Relaxed point defects in CdZn4O5 (Cmc21)

Each is one defect in a periodic cell, named by the atoms that it adds and removes. Nearby atoms may have rearranged, and its site needn't be the most stable one. Unless it was free, the lattice is the bulk crystal's, which may come from another functional.

Zn in place of one O atom (Cd8O39Zn33, charge +3, atomic moments summing to 0.7 μB), relaxed in r2SCAN:
80
Lattice="-8.3393 -2.8587 5.2687 8.3393 2.8587 5.2687 -8.3393 8.5762 0" pbc="T T T"
Zn -8.362 8.473 1.208
O -3.384 1.982 1.99
O -5.021 4.831 1.976
O -1.883 4.834 1.957
O -10.035 7.697 1.984
O -6.668 7.698 1.975
O -3.41 7.668 1.972
O -8.34 4.493 2.107
Zn -6.564 3.792 2.613
Cd -0.013 3.966 2.558
Zn -4.966 6.655 2.636
Zn -4.994 0.982 2.655
Zn -3.435 3.854 2.656
Zn -11.722 6.651 2.66
Zn -1.829 6.678 2.658
Zn -2.089 0.865 2.781
Zn 2.032 0.875 2.771
Cd -8.345 6.413 2.99
O 1.782 0.932 4.649
O -4.959 0.952 4.627
O -13.222 3.745 4.598
O -10.149 3.825 4.589
O -6.471 3.816 4.579
O -3.339 3.804 4.619
O 3.343 3.788 4.628
O 1.863 6.646 4.616
O -11.636 6.692 4.629
O -5.064 6.675 4.596
O -1.891 6.658 4.612
O -3.48 9.466 4.605
O -6.47 -1.943 4.684
O -1.833 0.927 4.654
O -0.011 4 4.754
O -8.318 1.316 4.85
O -0.005 9.905 4.952
Cd -8.313 -0.787 5.06
Zn -14.729 4.731 5.135
O -8.338 6.845 5.087
Zn -1.957 10.439 5.125
Zn -1.762 4.81 5.245
Zn 1.747 4.794 5.23
Cd -0.011 7.62 5.17
Zn -4.902 -0.901 5.268
Zn -10.147 1.984 5.252
Zn -6.496 1.99 5.269
Zn -3.4 1.974 5.324
Zn 3.34 1.96 5.324
Zn -11.68 4.811 5.261
Zn -4.923 4.807 5.258
Zn 4.915 4.798 5.277
Zn -3.452 7.599 5.277
Zn 3.427 7.598 5.276
Cd -0.029 1.906 5.402
Cd -8.303 4.599 5.432
Zn -10.102 7.669 5.39
Zn -6.563 7.664 5.376
O -4.982 -0.892 7.249
O -6.473 1.965 7.24
O -5.01 4.811 7.233
O -1.906 4.832 7.206
O 1.858 4.822 7.196
O -3.318 7.696 7.245
O -3.329 1.947 7.288
O 3.405 1.967 7.294
O -6.43 7.732 7.334
O -10.197 7.72 7.354
O 0.022 1.79 7.637
O -8.363 4.6 7.637
Zn -4.926 0.976 7.928
Zn -6.551 3.819 7.929
Zn -3.425 3.823 7.902
Cd -0.027 4.022 7.861
Zn -11.729 6.658 7.886
Zn -4.881 6.653 7.879
Zn -1.774 6.655 7.887
Cd -8.304 6.789 7.895
Zn -1.767 0.998 7.977
Zn 1.813 1.003 7.953
O -3.317 3.779 9.879
O -1.826 0.911 9.985
